Relaxed structures from a DFT study of a neutral Mg atom on Ga's site in clean GaN(0001)-2×2 with Ga adatoms

They can include metastable forms and reference structures, such as a clean host or a free molecule. Learned potentials proposed many of the starting structures, and made any amorphous part.

A slab (B3F9Ga62H9MgN60, net moment 1 μB), relaxed in r2SCAN+rVV10 with the first 45 atoms held:
144
Lattice="11.0051 0 0 -5.5026 9.5307 0 0 0 27.5" pbc="T T F"
F 0.544 0.077 6
F 2.546 1.078 6
F 7.915 2.021 6
F 6.047 3.254 6
F 8.049 4.255 6
F 2.412 5.198 6
F 0.545 6.431 6
F 2.546 7.432 6
F -3.091 8.375 6
B 1.834 0 6.457
B 7.337 3.177 6.457
B 1.834 6.354 6.457
H 7.337 0 6.987
H -0.917 1.588 6.987
H 4.586 1.588 6.987
H 1.834 3.177 6.987
H -0.917 4.765 6.987
H 4.585 4.765 6.987
H -3.668 6.354 6.987
H -0.917 7.942 6.987
H 4.585 7.942 6.987
N 1.834 0 7.997
N 7.337 0 7.997
N -0.917 1.588 7.997
N 4.586 1.588 7.997
N 1.834 3.177 7.997
N 7.337 3.177 7.997
N -0.917 4.765 7.997
N 4.585 4.765 7.997
N -3.668 6.354 7.997
N 1.834 6.354 7.997
N -0.917 7.942 7.997
N 4.585 7.942 7.997
Ga 3.668 0 8.635
Ga 9.171 0 8.635
Ga 0.917 1.588 8.635
Ga 6.42 1.588 8.635
Ga -1.834 3.177 8.635
Ga 3.668 3.177 8.635
Ga 0.917 4.765 8.635
Ga 6.42 4.765 8.635
Ga -1.834 6.354 8.635
Ga 3.668 6.354 8.635
Ga -4.585 7.942 8.635
Ga 0.917 7.942 8.635
N 3.675 0 10.579
N 9.17 0 10.57
N 0.914 1.595 10.576
N 6.417 1.583 10.579
N -1.828 3.177 10.579
N 3.668 3.177 10.571
N 0.915 4.759 10.579
N 6.415 4.771 10.575
N -1.834 6.355 10.57
N 3.674 6.353 10.579
N 0.914 7.948 10.575
N 6.417 7.937 10.579
Ga 1.833 0.003 11.213
Ga -0.914 1.589 11.228
Ga 4.586 1.588 11.229
Ga 1.832 3.174 11.231
Ga 7.335 3.179 11.213
Ga -0.916 4.765 11.228
Ga 4.588 4.766 11.231
Ga 1.832 6.357 11.214
Ga 7.334 6.351 11.228
Ga -0.913 7.944 11.23
Ga 4.586 7.941 11.228
Ga 1.831 9.528 11.23
N 1.832 0.005 13.162
N -0.913 1.587 13.168
N 4.585 1.59 13.168
N 1.835 3.172 13.174
N 7.333 3.182 13.161
N -0.917 4.768 13.167
N 4.59 4.762 13.174
N 7.336 6.349 13.168
N 1.83 6.36 13.163
N -0.911 7.942 13.171
N 4.584 7.943 13.167
N 1.831 9.526 13.171
Ga 3.667 -0.001 13.809
Ga 9.168 0.002 13.81
Ga 0.917 1.586 13.832
Ga 6.421 1.59 13.809
Ga 3.669 3.175 13.818
Ga 9.168 3.175 13.803
Ga 0.921 4.768 13.806
Ga 6.422 4.765 13.832
Ga -1.834 6.358 13.81
Ga 3.665 6.352 13.806
Ga -4.583 7.944 13.803
Ga 0.917 7.942 13.839
N 9.166 0.005 15.744
N 6.424 1.589 15.743
N 9.169 3.174 15.737
N 0.924 4.766 15.743
N 3.664 6.349 15.743
N -1.836 6.361 15.744
N -4.582 7.942 15.737
N -1.836 9.527 15.743
N 0.914 1.589 15.798
N 3.669 3.175 15.759
N 6.421 4.768 15.799
N 0.916 7.943 15.806
Ga 7.35 0.03 16.421
Ga 4.593 1.576 16.415
Ga 10.054 1.589 16.408
Ga 1.843 3.2 16.404
Ga 7.353 3.15 16.409
Ga -0.918 4.766 16.387
Ga 4.561 4.769 16.403
Ga 1.848 6.33 16.415
Ga -3.652 6.384 16.408
Ga -0.95 7.946 16.421
Ga 4.585 7.944 16.387
Ga -3.653 9.503 16.408
N 4.598 1.566 18.305
N -0.91 4.767 18.259
N 4.58 7.937 18.259
N 7.346 0.036 18.388
N 10.052 1.589 18.38
N 1.847 3.194 18.388
N 7.359 3.162 18.367
N 4.565 4.763 18.387
N 1.847 6.331 18.386
N -3.65 6.386 18.38
N -0.952 7.953 18.388
N -3.667 9.504 18.367
Ga 0.906 1.578 18.692
Ga 6.434 4.77 18.692
Ga 0.911 7.952 18.692
Ga 3.701 3.121 19.025
Ga -1.823 3.202 19.126
Ga 0.892 4.771 19.143
Ga -1.814 6.34 19.13
Ga 3.677 6.378 19.143
Ga 6.392 7.945 19.127
Ga 3.67 9.507 19.13
Ga 3.642 0.023 19.217
Ga 6.413 1.622 19.218
Ga -0.929 4.763 20.784
Ga 4.593 7.953 20.784
Mg 4.682 1.416 21.152

A slab (B3F9Ga62H9MgN60, net moment 1 μB), relaxed in r2SCAN+rVV10 with the first 45 atoms held:
144
Lattice="11.0051 0 0 -5.5026 9.5307 0 0 0 27.5" pbc="T T F"
F 0.544 0.077 6
F 2.546 1.078 6
F 7.915 2.021 6
F 6.047 3.254 6
F 8.049 4.255 6
F 2.412 5.198 6
F 0.545 6.431 6
F 2.546 7.432 6
F -3.091 8.375 6
B 1.834 0 6.457
B 7.337 3.177 6.457
B 1.834 6.354 6.457
H 7.337 0 6.987
H -0.917 1.588 6.987
H 4.586 1.588 6.987
H 1.834 3.177 6.987
H -0.917 4.765 6.987
H 4.585 4.765 6.987
H -3.668 6.354 6.987
H -0.917 7.942 6.987
H 4.585 7.942 6.987
N 1.834 0 7.997
N 7.337 0 7.997
N -0.917 1.588 7.997
N 4.586 1.588 7.997
N 1.834 3.177 7.997
N 7.337 3.177 7.997
N -0.917 4.765 7.997
N 4.585 4.765 7.997
N -3.668 6.354 7.997
N 1.834 6.354 7.997
N -0.917 7.942 7.997
N 4.585 7.942 7.997
Ga 3.668 0 8.635
Ga 9.171 0 8.635
Ga 0.917 1.588 8.635
Ga 6.42 1.588 8.635
Ga -1.834 3.177 8.635
Ga 3.668 3.177 8.635
Ga 0.917 4.765 8.635
Ga 6.42 4.765 8.635
Ga -1.834 6.354 8.635
Ga 3.668 6.354 8.635
Ga -4.585 7.942 8.635
Ga 0.917 7.942 8.635
N 3.675 0.001 10.579
N 9.17 0.001 10.57
N 0.915 1.595 10.576
N 6.415 1.583 10.579
N -1.829 3.177 10.578
N 3.668 3.177 10.571
N 0.916 4.758 10.579
N 6.415 4.771 10.576
N -1.834 6.355 10.57
N 3.675 6.351 10.579
N 0.914 7.948 10.575
N 6.418 7.937 10.578
Ga 1.834 0.003 11.213
Ga -0.913 1.59 11.227
Ga 4.585 1.589 11.233
Ga 1.834 3.174 11.234
Ga 7.334 3.179 11.213
Ga -0.915 4.764 11.226
Ga 4.588 4.764 11.234
Ga 1.833 6.356 11.212
Ga 7.333 6.351 11.227
Ga -0.914 7.945 11.229
Ga 4.586 7.94 11.226
Ga 1.83 9.529 11.229
N 1.832 0.006 13.161
N -0.912 1.588 13.166
N 4.583 1.592 13.175
N 1.837 3.171 13.177
N 7.332 3.181 13.162
N -0.917 4.766 13.164
N 4.589 4.76 13.178
N 7.334 6.349 13.166
N 1.831 6.358 13.16
N -0.913 7.944 13.17
N 4.585 7.942 13.164
N 1.83 9.527 13.17
Ga 3.665 0 13.81
Ga 9.17 0.002 13.803
Ga 0.916 1.587 13.834
Ga 6.421 1.591 13.81
Ga 3.668 3.177 13.837
Ga 9.167 3.176 13.801
Ga 0.921 4.766 13.806
Ga 6.421 4.765 13.834
Ga -1.835 6.356 13.803
Ga 3.666 6.351 13.806
Ga -4.583 7.945 13.801
Ga 0.918 7.94 13.83
N 9.168 0.003 15.734
N 6.425 1.59 15.749
N 9.166 3.174 15.737
N 0.921 4.766 15.74
N -1.836 6.358 15.734
N 3.666 6.351 15.741
N -4.581 7.945 15.737
N -1.838 9.527 15.749
N 0.909 1.585 15.797
N 3.668 3.178 15.783
N 6.426 4.77 15.797
N 0.918 7.941 15.796
Ga 7.356 0.021 16.402
Ga 4.593 1.575 16.421
Ga 10.049 1.588 16.405
Ga 1.83 3.2 16.429
Ga 7.353 3.157 16.407
Ga -0.919 4.767 16.385
Ga 4.567 4.781 16.429
Ga 1.85 6.326 16.409
Ga -3.648 6.388 16.405
Ga -0.944 7.936 16.402
Ga 4.585 7.945 16.385
Ga -3.659 9.507 16.407
N 4.625 1.521 18.311
N -0.94 4.775 18.255
N 4.589 7.967 18.255
N 7.365 0.014 18.371
N 10.026 1.587 18.374
N 1.766 3.195 18.385
N 7.349 3.165 18.383
N 4.603 4.833 18.385
N 1.849 6.329 18.38
N -3.636 6.407 18.374
N -0.943 7.924 18.371
N -3.664 9.514 18.383
Ga 0.878 1.588 18.69
Ga 6.439 4.799 18.69
Ga 0.917 7.942 18.698
Mg 3.673 3.17 19.014
Ga 6.421 1.586 19.091
Ga -1.822 3.205 19.135
Ga 0.868 4.766 19.118
Ga -1.823 6.334 19.134
Ga 3.693 6.396 19.117
Ga 6.389 7.947 19.136
Ga -1.833 9.529 19.091
Ga 3.68 9.511 19.134
Ga -0.924 4.774 20.791
Ga 4.58 7.952 20.791
Ga 4.757 1.29 20.897

A slab (B3F9Ga62H9MgN60, net moment 1 μB), relaxed in r2SCAN+rVV10 with the first 45 atoms held:
144
Lattice="11.0051 0 0 -5.5026 9.5307 0 0 0 27.5" pbc="T T F"
F 0.544 0.077 6
F 2.546 1.078 6
F 7.915 2.021 6
F 6.047 3.254 6
F 8.049 4.255 6
F 2.412 5.198 6
F 0.545 6.431 6
F 2.546 7.432 6
F -3.091 8.375 6
B 1.834 0 6.457
B 7.337 3.177 6.457
B 1.834 6.354 6.457
H 7.337 0 6.987
H -0.917 1.588 6.987
H 4.586 1.588 6.987
H 1.834 3.177 6.987
H -0.917 4.765 6.987
H 4.585 4.765 6.987
H -3.668 6.354 6.987
H -0.917 7.942 6.987
H 4.585 7.942 6.987
N 1.834 0 7.997
N 7.337 0 7.997
N -0.917 1.588 7.997
N 4.586 1.588 7.997
N 1.834 3.177 7.997
N 7.337 3.177 7.997
N -0.917 4.765 7.997
N 4.585 4.765 7.997
N -3.668 6.354 7.997
N 1.834 6.354 7.997
N -0.917 7.942 7.997
N 4.585 7.942 7.997
Ga 3.668 0 8.635
Ga 9.171 0 8.635
Ga 0.917 1.588 8.635
Ga 6.42 1.588 8.635
Ga -1.834 3.177 8.635
Ga 3.668 3.177 8.635
Ga 0.917 4.765 8.635
Ga 6.42 4.765 8.635
Ga -1.834 6.354 8.635
Ga 3.668 6.354 8.635
Ga -4.585 7.942 8.635
Ga 0.917 7.942 8.635
N 3.675 0 10.579
N 9.17 0 10.569
N 0.914 1.595 10.574
N 6.416 1.583 10.58
N -1.828 3.177 10.578
N 3.668 3.177 10.571
N 0.916 4.759 10.579
N 6.415 4.771 10.576
N -1.834 6.355 10.571
N 3.675 6.352 10.579
N 0.913 7.947 10.576
N 6.417 7.937 10.578
Ga 1.832 0.004 11.214
Ga -0.913 1.59 11.228
Ga 4.585 1.588 11.232
Ga 1.832 3.173 11.232
Ga 7.336 3.179 11.212
Ga -0.915 4.764 11.228
Ga 4.588 4.765 11.231
Ga 1.832 6.355 11.214
Ga 7.334 6.353 11.228
Ga -0.914 7.945 11.23
Ga 4.586 7.941 11.227
Ga 1.832 9.528 11.229
N 1.83 0.007 13.16
N -0.911 1.587 13.165
N 4.583 1.59 13.175
N 1.833 3.17 13.172
N 7.335 3.182 13.161
N -0.916 4.766 13.166
N 4.589 4.762 13.175
N 1.83 6.358 13.163
N 7.336 6.351 13.168
N -0.912 7.943 13.172
N 4.585 7.944 13.166
N 1.833 9.525 13.17
Ga 9.173 0.005 13.812
Ga 0.914 1.587 13.845
Ga 6.425 1.59 13.8
Ga -1.832 3.172 13.806
Ga 3.662 3.178 13.821
Ga 0.922 4.763 13.81
Ga 6.423 4.766 13.828
Ga -1.834 6.354 13.806
Ga 3.665 6.355 13.802
Ga -4.582 7.948 13.806
Ga 0.918 7.94 13.833
Ga -1.844 9.527 13.81
N 9.169 0.006 15.741
N 6.43 1.589 15.742
N 9.172 3.172 15.736
N 0.925 4.761 15.744
N 3.665 6.35 15.74
N -1.835 6.359 15.742
N -4.581 7.948 15.738
N -1.845 9.524 15.75
N 0.908 1.589 15.796
N 3.662 3.178 15.767
N 6.423 4.771 15.796
N 0.918 7.94 15.803
Ga 7.36 0.023 16.404
Ga 4.593 1.576 16.354
Ga 1.82 3.183 16.45
Ga 7.362 3.158 16.396
Ga -0.915 4.762 16.382
Ga 4.564 4.776 16.391
Ga 1.85 6.321 16.411
Ga -3.65 6.392 16.404
Ga -0.947 7.939 16.404
Ga 4.587 7.948 16.381
Ga -3.678 9.521 16.449
Ga 10.065 1.589 16.458
N 4.6 1.574 18.273
N -0.91 4.769 18.255
N 4.581 7.937 18.254
N 7.328 0.024 18.383
N 9.974 1.589 18.372
N 1.862 3.242 18.394
N 7.339 3.175 18.369
N 4.58 4.78 18.392
N 1.856 6.342 18.381
N -3.641 6.377 18.375
N -0.937 7.937 18.39
N -3.655 9.463 18.374
Ga 6.438 4.787 18.693
Ga 0.92 7.937 18.694
Ga 3.669 3.16 18.89
Mg 0.872 1.583 19.01
Ga -1.883 9.527 19.019
Ga 6.439 1.616 19.095
Ga -1.816 3.185 19.098
Ga 0.905 4.772 19.12
Ga -1.816 6.318 19.143
Ga 6.401 7.943 19.104
Ga 3.678 9.525 19.099
Ga 3.678 6.397 19.154
Ga 4.662 1.427 20.779
Ga -0.91 4.734 20.777
Ga 4.602 7.983 20.777

A slab (B3F9Ga62H9MgN60, net moment 1 μB), relaxed in r2SCAN+rVV10 with the first 45 atoms held:
144
Lattice="11.0051 0 0 -5.5026 9.5307 0 0 0 27.5" pbc="T T F"
F 0.544 0.077 6
F 2.546 1.078 6
F 7.915 2.021 6
F 6.047 3.254 6
F 8.049 4.255 6
F 2.412 5.198 6
F 0.545 6.431 6
F 2.546 7.432 6
F -3.091 8.375 6
B 1.834 0 6.457
B 7.337 3.177 6.457
B 1.834 6.354 6.457
H 7.337 0 6.987
H -0.917 1.588 6.987
H 4.586 1.588 6.987
H 1.834 3.177 6.987
H -0.917 4.765 6.987
H 4.585 4.765 6.987
H -3.668 6.354 6.987
H -0.917 7.942 6.987
H 4.585 7.942 6.987
N 1.834 0 7.997
N 7.337 0 7.997
N -0.917 1.588 7.997
N 4.586 1.588 7.997
N 1.834 3.177 7.997
N 7.337 3.177 7.997
N -0.917 4.765 7.997
N 4.585 4.765 7.997
N -3.668 6.354 7.997
N 1.834 6.354 7.997
N -0.917 7.942 7.997
N 4.585 7.942 7.997
Ga 3.668 0 8.635
Ga 9.171 0 8.635
Ga 0.917 1.588 8.635
Ga 6.42 1.588 8.635
Ga -1.834 3.177 8.635
Ga 3.668 3.177 8.635
Ga 0.917 4.765 8.635
Ga 6.42 4.765 8.635
Ga -1.834 6.354 8.635
Ga 3.668 6.354 8.635
Ga -4.585 7.942 8.635
Ga 0.917 7.942 8.635
N 3.675 0.001 10.581
N 9.171 0.001 10.57
N 0.913 1.595 10.575
N 6.415 1.583 10.581
N -1.828 3.176 10.578
N 3.669 3.176 10.573
N 0.916 4.76 10.579
N 6.416 4.772 10.575
N -1.835 6.355 10.57
N 3.674 6.353 10.579
N 0.914 7.947 10.574
N 6.417 7.936 10.578
Ga 1.833 0.003 11.211
Ga -0.914 1.59 11.228
Ga 4.586 1.587 11.244
Ga 1.832 3.174 11.231
Ga 7.335 3.18 11.211
Ga -0.916 4.764 11.225
Ga 4.589 4.766 11.231
Ga 1.832 6.357 11.213
Ga 7.334 6.351 11.228
Ga -0.913 7.944 11.228
Ga 4.586 7.941 11.225
Ga 1.831 9.528 11.228
N 1.825 0.005 13.157
N -0.915 1.587 13.171
N 4.585 1.589 13.187
N 1.829 3.172 13.171
N 7.337 3.188 13.157
N -0.917 4.767 13.164
N 4.592 4.767 13.171
N 1.831 6.359 13.165
N 7.336 6.351 13.171
N -0.908 7.936 13.166
N 4.584 7.943 13.164
N 1.835 9.52 13.166
Ga 9.169 0 13.807
Ga 0.917 1.586 13.829
Ga 6.436 1.59 13.819
Ga 3.663 3.186 13.832
Ga 9.168 3.178 13.801
Ga 0.918 4.768 13.802
Ga 6.422 4.764 13.829
Ga -1.833 6.356 13.807
Ga 3.666 6.354 13.802
Ga -4.585 7.945 13.801
Ga 0.917 7.943 13.834
Ga -1.844 9.517 13.819
N 6.513 1.59 15.728
N -1.82 3.183 15.74
N 0.907 4.778 15.743
N -1.838 6.341 15.745
N 3.662 6.369 15.743
N 6.407 7.932 15.74
N -1.882 9.451 15.728
N 3.681 9.527 15.745
N 0.911 1.588 15.808
N 3.628 3.248 15.751
N 6.423 4.77 15.808
N 0.917 7.942 15.813
Ga 7.363 0.035 16.393
Mg 4.596 1.571 16.352
Ga 10.05 1.59 16.394
Ga 7.365 3.146 16.386
Ga 1.839 3.214 16.377
Ga -0.918 4.767 16.386
Ga 4.551 4.78 16.377
Ga 1.85 6.327 16.401
Ga -3.651 6.387 16.395
Ga -0.96 7.937 16.393
Ga 4.585 7.943 16.386
Ga -3.656 9.491 16.386
N -0.911 4.767 18.265
N 4.581 7.937 18.265
N 7.352 0.029 18.394
N 4.602 1.561 18.371
N 10.045 1.59 18.377
N 1.839 3.197 18.397
N 7.361 3.168 18.382
N 4.566 4.77 18.397
N 1.85 6.327 18.382
N -3.648 6.391 18.378
N -0.95 7.943 18.394
N -3.674 9.505 18.382
Ga 0.895 1.583 18.676
Ga 6.436 4.781 18.676
Ga 0.917 7.942 18.675
Ga 3.691 3.137 18.92
Ga 3.639 0.004 19.094
Ga 6.431 1.616 19.102
Ga -1.81 3.205 19.136
Ga 0.886 4.78 19.149
Ga -1.82 6.327 19.137
Ga 3.672 6.387 19.149
Ga 6.384 7.935 19.138
Ga 3.684 9.505 19.135
Ga -0.925 4.766 20.802
Ga 4.586 7.951 20.803
Ga 4.695 1.393 20.869

A slab (B3F9Ga62H9MgN60, net moment 1 μB), relaxed in r2SCAN+rVV10 with the first 45 atoms held:
144
Lattice="11.0051 0 0 -5.5026 9.5307 0 0 0 27.5" pbc="T T F"
F 0.544 0.077 6
F 2.546 1.078 6
F 7.915 2.021 6
F 6.047 3.254 6
F 8.049 4.255 6
F 2.412 5.198 6
F 0.545 6.431 6
F 2.546 7.432 6
F -3.091 8.375 6
B 1.834 0 6.457
B 7.337 3.177 6.457
B 1.834 6.354 6.457
H 7.337 0 6.987
H -0.917 1.588 6.987
H 4.586 1.588 6.987
H 1.834 3.177 6.987
H -0.917 4.765 6.987
H 4.585 4.765 6.987
H -3.668 6.354 6.987
H -0.917 7.942 6.987
H 4.585 7.942 6.987
N 1.834 0 7.997
N 7.337 0 7.997
N -0.917 1.588 7.997
N 4.586 1.588 7.997
N 1.834 3.177 7.997
N 7.337 3.177 7.997
N -0.917 4.765 7.997
N 4.585 4.765 7.997
N -3.668 6.354 7.997
N 1.834 6.354 7.997
N -0.917 7.942 7.997
N 4.585 7.942 7.997
Ga 3.668 0 8.635
Ga 9.171 0 8.635
Ga 0.917 1.588 8.635
Ga 6.42 1.588 8.635
Ga -1.834 3.177 8.635
Ga 3.668 3.177 8.635
Ga 0.917 4.765 8.635
Ga 6.42 4.765 8.635
Ga -1.834 6.354 8.635
Ga 3.668 6.354 8.635
Ga -4.585 7.942 8.635
Ga 0.917 7.942 8.635
N 3.675 -0.001 10.579
N 9.17 0 10.57
N 0.915 1.596 10.576
N 6.417 1.583 10.58
N -1.829 3.176 10.577
N 3.667 3.177 10.572
N 0.916 4.758 10.579
N 6.416 4.77 10.576
N -1.834 6.356 10.569
N 3.675 6.353 10.577
N 0.913 7.948 10.575
N 6.417 7.937 10.579
Ga 1.832 0.004 11.214
Ga -0.913 1.59 11.229
Ga 4.585 1.588 11.23
Ga 1.832 3.174 11.244
Ga 7.336 3.179 11.212
Ga -0.916 4.764 11.225
Ga 4.588 4.766 11.23
Ga 1.833 6.356 11.211
Ga 7.334 6.352 11.226
Ga -0.913 7.944 11.229
Ga 4.586 7.941 11.226
Ga 1.831 9.528 11.228
N 1.832 0.004 13.161
N -0.915 1.587 13.168
N 4.587 1.586 13.17
N 1.833 3.172 13.187
N 7.333 3.182 13.165
N -0.923 4.767 13.159
N 4.592 4.766 13.17
N 7.336 6.349 13.168
N 1.834 6.365 13.155
N -0.91 7.94 13.174
N 4.584 7.944 13.167
N 1.832 9.525 13.171
Ga 9.17 0.003 13.807
Ga 6.424 1.589 13.801
Ga -1.832 3.176 13.801
Ga 3.673 3.178 13.833
Ga 0.914 4.778 13.818
Ga 6.421 4.766 13.827
Ga -1.835 6.352 13.806
Ga 3.663 6.352 13.8
Ga -4.584 7.944 13.798
Ga 0.92 7.939 13.834
Ga -1.84 9.528 13.8
Ga 0.913 1.583 13.858
N 6.444 1.583 15.748
N -1.832 3.174 15.742
N 0.878 4.838 15.719
N 3.665 6.347 15.745
N -1.848 6.367 15.744
N 6.417 7.926 15.736
N -1.841 9.523 15.748
N 3.653 9.522 15.745
N 0.874 1.524 15.799
N 3.743 3.176 15.751
N 6.439 4.774 15.803
N 0.915 7.957 15.812
Ga 4.598 1.585 16.345
Ga 7.357 0.021 16.4
Ga 10.058 1.576 16.396
Mg 1.83 3.212 16.414
Ga 7.363 3.157 16.385
Ga -0.907 4.777 16.377
Ga 4.571 4.763 16.374
Ga 1.837 6.32 16.395
Ga -3.652 6.387 16.396
Ga -0.949 7.938 16.393
Ga 4.583 7.939 16.377
Ga -3.678 9.502 16.384
N 4.599 1.562 18.277
N -0.91 4.764 18.265
N 4.579 7.936 18.258
N 7.349 0.024 18.392
N 10.045 1.587 18.385
N 7.361 3.166 18.372
N 4.572 4.763 18.398
N 1.849 6.322 18.389
N -3.655 6.391 18.373
N -0.949 7.941 18.383
N -3.672 9.499 18.376
N 1.842 3.187 18.559
Ga 0.899 1.585 18.704
Ga 6.439 4.781 18.683
Ga 0.918 7.933 18.681
Ga 3.689 3.139 18.931
Ga 6.438 1.614 19.072
Ga -1.805 3.208 19.137
Ga -1.831 6.326 19.136
Ga 3.673 6.384 19.139
Ga 6.381 7.935 19.131
Ga -1.866 9.525 19.075
Ga 3.688 9.505 19.134
Ga 0.879 4.782 19.176
Ga 4.693 1.405 20.802
Ga -0.945 4.792 20.812
Ga 4.586 7.942 20.797

A slab (B3F9Ga62H9MgN60, net moment 1 μB), relaxed in r2SCAN+rVV10 with the first 45 atoms held:
144
Lattice="11.0051 0 0 -5.5026 9.5307 0 0 0 27.5" pbc="T T F"
F 0.544 0.077 6
F 2.546 1.078 6
F 7.915 2.021 6
F 6.047 3.254 6
F 8.049 4.255 6
F 2.412 5.198 6
F 0.545 6.431 6
F 2.546 7.432 6
F -3.091 8.375 6
B 1.834 0 6.457
B 7.337 3.177 6.457
B 1.834 6.354 6.457
H 7.337 0 6.987
H -0.917 1.588 6.987
H 4.586 1.588 6.987
H 1.834 3.177 6.987
H -0.917 4.765 6.987
H 4.585 4.765 6.987
H -3.668 6.354 6.987
H -0.917 7.942 6.987
H 4.585 7.942 6.987
N 1.834 0 7.997
N 7.337 0 7.997
N -0.917 1.588 7.997
N 4.586 1.588 7.997
N 1.834 3.177 7.997
N 7.337 3.177 7.997
N -0.917 4.765 7.997
N 4.585 4.765 7.997
N -3.668 6.354 7.997
N 1.834 6.354 7.997
N -0.917 7.942 7.997
N 4.585 7.942 7.997
Ga 3.668 0 8.635
Ga 9.171 0 8.635
Ga 0.917 1.588 8.635
Ga 6.42 1.588 8.635
Ga -1.834 3.177 8.635
Ga 3.668 3.177 8.635
Ga 0.917 4.765 8.635
Ga 6.42 4.765 8.635
Ga -1.834 6.354 8.635
Ga 3.668 6.354 8.635
Ga -4.585 7.942 8.635
Ga 0.917 7.942 8.635
N 9.17 0.001 10.571
N 0.91 1.59 10.572
N 6.423 1.582 10.576
N -1.827 3.177 10.582
N 3.668 3.177 10.577
N 0.912 4.764 10.576
N 6.422 4.772 10.572
N -1.834 6.355 10.571
N 3.672 6.358 10.576
N 0.913 7.949 10.579
N 6.416 7.936 10.582
N -1.83 9.525 10.576
Ga 1.834 0.004 11.208
Ga -0.913 1.589 11.226
Ga 4.59 1.581 11.241
Ga 1.824 3.174 11.243
Ga 7.334 3.179 11.208
Ga -0.915 4.765 11.225
Ga 4.593 4.773 11.243
Ga 1.834 6.355 11.21
Ga 7.335 6.35 11.226
Ga -0.914 7.944 11.228
Ga 4.584 7.94 11.225
Ga 1.831 9.529 11.228
N 1.831 0.006 13.167
N 4.626 1.518 13.153
N 10.075 1.581 13.174
N 1.751 3.172 13.156
N 7.333 3.183 13.167
N -0.933 4.773 13.17
N 4.631 4.835 13.156
N -3.656 6.361 13.174
N 1.831 6.359 13.169
N -0.908 7.924 13.177
N 4.587 7.96 13.17
N 1.845 9.513 13.177
Ga 9.17 0.001 13.8
Ga 0.909 1.599 13.807
Ga 6.417 1.579 13.78
Mg 3.667 3.179 13.799
Ga 9.166 3.177 13.786
Ga 0.913 4.756 13.783
Ga 6.414 4.778 13.806
Ga -1.834 6.355 13.8
Ga 3.678 6.353 13.783
Ga -4.583 7.946 13.786
Ga 0.92 7.937 13.819
Ga -1.824 9.528 13.78
N 9.167 0.004 15.75
N 6.431 1.587 15.748
N 9.169 3.177 15.739
N 0.916 4.769 15.746
N -1.835 6.359 15.75
N 3.666 6.357 15.746
N -4.585 7.945 15.739
N -1.839 9.52 15.748
N 0.906 1.588 15.811
N 6.426 4.775 15.811
N 0.918 7.941 15.816
N 3.666 3.18 15.866
Ga 4.589 1.582 16.345
Ga 7.355 0.024 16.391
Ga 10.048 1.591 16.391
Ga 1.838 3.203 16.378
Ga 7.354 3.159 16.378
Ga -0.918 4.767 16.377
Ga 4.561 4.775 16.377
Ga 1.853 6.321 16.396
Ga -3.651 6.39 16.391
Ga -0.948 7.939 16.392
Ga 4.584 7.944 16.377
Ga -3.661 9.507 16.378
N 4.606 1.553 18.288
N -0.913 4.769 18.262
N 4.581 7.941 18.262
N 7.35 0.029 18.391
N 10.041 1.592 18.378
N 1.828 3.194 18.418
N 7.359 3.169 18.374
N 4.574 4.78 18.417
N 1.851 6.324 18.386
N -3.648 6.396 18.378
N -0.949 7.945 18.39
N -3.672 9.507 18.374
Ga 0.889 1.581 18.679
Ga 6.441 4.787 18.68
Ga 0.92 7.938 18.673
Ga 3.688 3.144 18.865
Ga 6.438 1.615 19.078
Ga -1.811 3.208 19.132
Ga -1.823 6.328 19.132
Ga 6.381 7.938 19.131
Ga -1.867 9.527 19.084
Ga 3.685 9.508 19.133
Ga 0.88 4.782 19.153
Ga 3.672 6.394 19.153
Ga 4.681 1.424 20.807
Ga -0.933 4.773 20.803
Ga 4.588 7.959 20.803
